Relaxed structures from a DFT study of anatase TiO2 with 1 Sr for Ti and 2 Ta for Ti in 16 formula units; lowest arrangement found, stress-free

They can include metastable forms, forms that only their symmetry keeps from distorting, and reference structures, such as a clean host or a free molecule. Many lattices were held, and may come from another functional. Learned potentials proposed many of the starting structures, and made any amorphous part.

A crystal, started in the anatase structure (SrTa2Ti13O32), loosely relaxed in PBEsol with the lattice free:
{"group": "Pm", "cell": {"a": 7.564, "b": 7.614, "c": 10.104, "beta": 90.41}, "sites": [["O", "1a", 0.2483, 0, 0.7104], ["O", "1a", 0.2539, 0, 0.2267], ["O", "1a", 0.4957, 0, 0.9563], ["O", "1a", 0.5015, 0, 0.5554], ["O", "1a", 0.7446, 0, 0.293], ["O", "1a", 0.748, 0, 0.7073], ["O", "1a", 0.9927, 0, 0.9569], ["O", "1a", 0.9928, 0, 0.5563], ["O", "1b", 0.2456, 0.5, 0.2733], ["O", "1b", 0.2473, 0.5, 0.7439], ["O", "1b", 0.4943, 0.5, 0.968], ["O", "1b", 0.55, 0.5, 0.5764], ["O", "1b", 0.752, 0.5, 0.2932], ["O", "1b", 0.7529, 0.5, 0.7848], ["O", "1b", 0.9553, 0.5, 0.5813], ["O", "1b", 0, 0.5, 0.9678], ["O", "2c", 0.2452, 0.2064, 0.4281], ["O", "2c", 0.2456, 0.2527, 0.0352], ["O", "2c", 0.5007, 0.2454, 0.803], ["O", "2c", 0.5025, 0.258, 0.1993], ["O", "2c", 0.745, 0.245, 0.0442], ["O", "2c", 0.7497, 0.2442, 0.4448], ["O", "2c", 0.9914, 0.2512, 0.1984], ["O", "2c", 0.9975, 0.2448, 0.8037], ["Sr", "1b", 0.2528, 0.5, 0.511], ["Ta", "2c", 0.247, 0.2478, 0.2332], ["Ti", "1a", 0.2471, 0, 0.5214], ["Ti", "1a", 0.5043, 0, 0.7585], ["Ti", "1a", 0.7473, 0, 0.5008], ["Ti", "1a", 0.9931, 0, 0.7582], ["Ti", "1b", 0.0147, 0.5, 0.7685], ["Ti", "1b", 0.5291, 0.5, 0.7686], ["Ti", "1b", 0.7529, 0.5, 0.4863], ["Ti", "2c", 0.4987, 0.2511, 0.9929], ["Ti", "2c", 0.7467, 0.2464, 0.2477], ["Ti", "2c", 0.987, 0.2502, 0.9935]]}

A crystal, started in the anatase structure (32 O, 1 Sr, 2 Ta and 13 Ti atoms), loosely relaxed in PBEsol with the lattice free:
48
Lattice="7.5733 0.0017 0.038 0.0017 7.5967 0.0088 0.0461 0.0117 10.1162" pbc="T T T"
Ti 3.793 3.781 0.03
Ti 3.822 0.005 0.167
O 3.797 1.933 0.587
O 3.805 5.651 0.579
O 7.557 2.194 0.809
O 7.538 5.321 0.77
O 3.783 3.782 2.109
O 3.835 7.596 2.123
O 7.583 7.555 2.41
Ti 3.798 1.91 2.596
Ti 3.827 5.651 2.55
Ti 7.542 5.532 2.685
Ta 7.579 1.817 2.751
O 0.056 3.788 2.799
O 1.952 1.852 3.088
O 5.642 1.895 3.106
O 1.937 5.71 3.054
O 5.65 5.673 3.076
O 3.802 5.704 4.628
O 3.782 1.951 4.652
O 7.559 5.731 4.727
O 7.582 1.899 4.766
Ti 1.919 1.941 5.141
Ta 1.886 5.735 5.069
Ti 5.664 5.756 5.107
Ti 5.626 1.955 5.167
O 1.877 0.037 5.425
O 5.72 0.018 5.426
O 1.901 3.816 5.52
O 5.656 3.826 5.534
O 1.957 1.97 7.08
O 5.708 1.961 7.082
O 1.937 5.679 7.089
O 5.734 5.68 7.071
O 3.847 0.016 7.287
Ti 5.848 0.014 7.441
Ti 2.159 0.038 7.478
Ti 5.695 3.834 7.542
Ti 1.986 3.811 7.605
O 7.604 0.03 7.725
O 3.833 3.84 8.06
O 7.606 3.822 8.057
O 5.395 0.013 9.332
O 2.306 0.023 9.39
O 1.962 3.775 9.578
O 5.677 3.772 9.598
Ti 7.586 3.784 9.978
Sr 0.058 7.552 10.076

A crystal, started in the anatase structure (32 O, 1 Sr, 2 Ta and 13 Ti atoms), loosely relaxed in PBEsol with the lattice free:
48
Lattice="7.5966 0.0002 0.0146 0.0001 7.5765 0.0201 0.0167 0.0259 10.112" pbc="T T T"
Ti 3.848 0.025 0.011
Ti 3.854 3.839 0.022
O 0.049 1.918 0.439
O 3.826 5.704 0.368
O 7.593 5.704 0.362
O 3.802 1.914 0.457
O 3.8 0.045 1.997
O 7.588 0.062 1.997
O 3.818 3.779 2.01
O 7.57 3.765 2.015
O 1.892 5.687 2.269
Ti 0.004 1.915 2.417
Ti 3.801 1.912 2.401
Ti 3.647 5.702 2.362
Ta 7.526 5.704 2.388
O 5.662 5.706 2.725
O 5.702 1.895 2.949
O 1.899 1.922 2.978
O 0.3 5.704 4.318
O 3.396 5.706 4.334
O 0.028 1.886 4.484
O 3.766 1.886 4.508
Ti 5.694 1.869 4.919
Ta 1.9 1.908 5.063
Sr 5.616 5.652 5.131
Ti 1.882 5.698 5.262
O 1.863 0.041 5.629
O 1.864 3.775 5.627
O 5.709 3.402 5.833
O 5.707 0.338 5.864
O 1.966 1.909 7.149
O 1.965 5.694 7.204
O 5.75 5.707 7.506
Ti 1.972 0.026 7.729
Ti 1.975 3.794 7.745
Ti 5.733 3.572 7.788
Ti 5.734 7.462 7.78
O 5.749 1.877 7.931
O 0.076 3.793 8.133
O 3.812 3.799 8.141
O 0.08 7.591 8.144
O 3.808 7.58 8.154
O 1.944 0.075 9.676
O 1.945 3.822 9.684
O 5.738 3.842 9.81
O 5.737 7.584 9.806
Ti 0.031 0.085 10.032
Ti 0.029 3.832 10.04

A crystal, started in the anatase structure (32 O, 1 Sr, 2 Ta and 13 Ti atoms), loosely relaxed in PBEsol with the lattice free:
48
Lattice="7.5963 -0.0064 0.0078 -0.0064 7.5821 -0.0142 0.0097 -0.0185 10.0074" pbc="T T T"
Ti 0.015 3.794 0.032
O 3.819 1.81 0.092
O 0.014 1.912 0.529
O 0.017 5.708 0.501
O 3.816 4.061 1.708
O 3.813 7.086 1.694
O 0.004 3.847 2.017
O 0.025 0.018 2.085
Sr 3.808 1.722 2.453
Ti 0.012 5.654 2.598
Ti 0.013 1.908 2.697
Ti 3.813 5.599 2.685
O 1.892 5.657 3.067
O 5.732 5.66 3.073
O 1.74 2.208 3.206
O 5.88 2.175 3.233
O 3.811 5.626 4.632
O 0.013 5.722 4.592
O 0.018 1.656 4.737
O 3.812 1.862 4.901
Ti 1.814 1.919 5.082
Ti 5.609 1.922 5.096
Ti 1.892 5.701 5.063
Ti 5.724 5.698 5.071
O 1.811 3.811 5.513
O 5.796 3.812 5.52
O 1.951 7.558 5.478
O 5.674 7.554 5.488
O 1.789 1.9 7.101
O 5.85 1.898 7.107
O 1.929 5.692 7.057
O 5.726 5.689 7.067
Ti 1.955 0.038 7.431
Ti 5.732 0.038 7.436
Ti 1.87 3.81 7.436
Ti 5.801 3.81 7.443
O 3.83 0.081 7.797
O 3.821 3.666 7.783
O 0.027 7.543 7.949
O 0.03 3.879 7.961
O 1.906 -0.007 9.487
O 5.755 -0.013 9.492
O 1.863 3.726 9.5
O 5.785 3.727 9.501
O 3.823 5.617 9.576
Ta 3.824 3.643 9.791
Ti 3.824 7.345 9.767
Ta 0.032 0.001 10.004

A crystal, started in the anatase structure (SrTa2Ti13O32), relaxed in PBEsol with the lattice free:
{"group": "C2", "cell": {"a": 10.718, "b": 10.721, "c": 10.121, "beta": 90.24}, "sites": [["O", "4c", 0.0002, 0.7489, 0.6977], ["O", "4c", 0.0038, 0.5016, 0.7931], ["O", "4c", 0.0064, 0.9991, 0.7649], ["O", "4c", 0.0066, 0.2527, 0.6962], ["O", "4c", 0.1204, 0.3724, 0.9431], ["O", "4c", 0.123, 0.626, 0.455], ["O", "4c", 0.1231, 0.1248, 0.4668], ["O", "4c", 0.1235, 0.3796, 0.5427], ["O", "4c", 0.1243, 0.6174, 0.055], ["O", "4c", 0.1246, 0.8774, 0.5348], ["O", "4c", 0.1443, 0.1421, 0.0757], ["O", "4c", 0.1515, 0.8462, 0.9249], ["O", "4c", 0.2447, 0.2521, 0.2788], ["O", "4c", 0.2458, 0.7518, 0.2085], ["O", "4c", 0.2459, 0.5031, 0.3022], ["O", "4c", 0.2498, 0.9962, 0.3029], ["Sr", "2a", 0, 0.9863, 0], ["Ta", "4c", 0.119, 0.1201, 0.2673], ["Ti", "2a", 0, 0.4979, 0], ["Ti", "2b", 0, 0.2608, 0.5], ["Ti", "2b", 0, 0.7545, 0.5], ["Ti", "4c", 0.119, 0.6247, 0.2569], ["Ti", "4c", 0.1256, 0.3787, 0.7464], ["Ti", "4c", 0.1365, 0.8645, 0.7315], ["Ti", "4c", 0.2477, 0.5029, 0.4918], ["Ti", "4c", 0.2495, 0.2455, 0.982]]}

A crystal, started in the anatase structure (SrTa2Ti13O32), relaxed in r2SCAN+rVV10 with the lattice free:
{"group": "C2", "cell": {"a": 10.728, "b": 10.73, "c": 10.101, "beta": 90.3}, "sites": [["O", "4c", 0.0004, 0.7494, 0.6982], ["O", "4c", 0.0045, 0.5023, 0.7924], ["O", "4c", 0.0063, 0.2533, 0.6967], ["O", "4c", 0.007, 0.9995, 0.7638], ["O", "4c", 0.1201, 0.3721, 0.9433], ["O", "4c", 0.1227, 0.1248, 0.4671], ["O", "4c", 0.1232, 0.6264, 0.4555], ["O", "4c", 0.1235, 0.3798, 0.5424], ["O", "4c", 0.1245, 0.6172, 0.0546], ["O", "4c", 0.1247, 0.8776, 0.5344], ["O", "4c", 0.1434, 0.1417, 0.0753], ["O", "4c", 0.1525, 0.8461, 0.925], ["O", "4c", 0.2446, 0.2512, 0.2793], ["O", "4c", 0.2451, 0.5026, 0.302], ["O", "4c", 0.246, 0.7517, 0.209], ["O", "4c", 0.2491, 0.9963, 0.3024], ["Sr", "2a", 0, 0.9846, 0], ["Ta", "4c", 0.1182, 0.1201, 0.2671], ["Ti", "2a", 0, 0.498, 0], ["Ti", "2b", 0, 0.2609, 0.5], ["Ti", "2b", 0, 0.7551, 0.5], ["Ti", "4c", 0.1187, 0.625, 0.2571], ["Ti", "4c", 0.1259, 0.3791, 0.7462], ["Ti", "4c", 0.1375, 0.8643, 0.7317], ["Ti", "4c", 0.2478, 0.5032, 0.4921], ["Ti", "4c", 0.2488, 0.245, 0.982]]}

A crystal, started in the anatase structure (SrTa2Ti13O32), relaxed in LDA with the lattice free:
{"group": "C2", "cell": {"a": 10.63, "b": 10.632, "c": 10.04, "beta": 90.52}, "sites": [["O", "4c", 0.0013, 0.7488, 0.6977], ["O", "4c", 0.0045, 0.5016, 0.7934], ["O", "4c", 0.0078, 0.9994, 0.7654], ["O", "4c", 0.0085, 0.2521, 0.6963], ["O", "4c", 0.1203, 0.3711, 0.9435], ["O", "4c", 0.1227, 0.6259, 0.4552], ["O", "4c", 0.1231, 0.125, 0.4671], ["O", "4c", 0.1235, 0.3796, 0.5427], ["O", "4c", 0.1246, 0.6164, 0.0552], ["O", "4c", 0.1248, 0.8773, 0.5347], ["O", "4c", 0.1444, 0.1402, 0.0742], ["O", "4c", 0.1507, 0.8449, 0.9243], ["O", "4c", 0.2418, 0.255, 0.2778], ["O", "4c", 0.2441, 0.7533, 0.2091], ["O", "4c", 0.2462, 0.5044, 0.3018], ["O", "4c", 0.2497, 0.997, 0.3034], ["Sr", "2a", 0, 0.9843, 0], ["Ta", "4c", 0.1195, 0.1217, 0.2664], ["Ti", "2a", 0, 0.4966, 0], ["Ti", "2b", 0, 0.2593, 0.5], ["Ti", "2b", 0, 0.7533, 0.5], ["Ti", "4c", 0.1188, 0.6248, 0.2567], ["Ti", "4c", 0.1262, 0.3788, 0.7459], ["Ti", "4c", 0.1354, 0.8666, 0.7317], ["Ti", "4c", 0.2479, 0.5023, 0.4922], ["Ti", "4c", 0.2496, 0.2447, 0.9814]]}
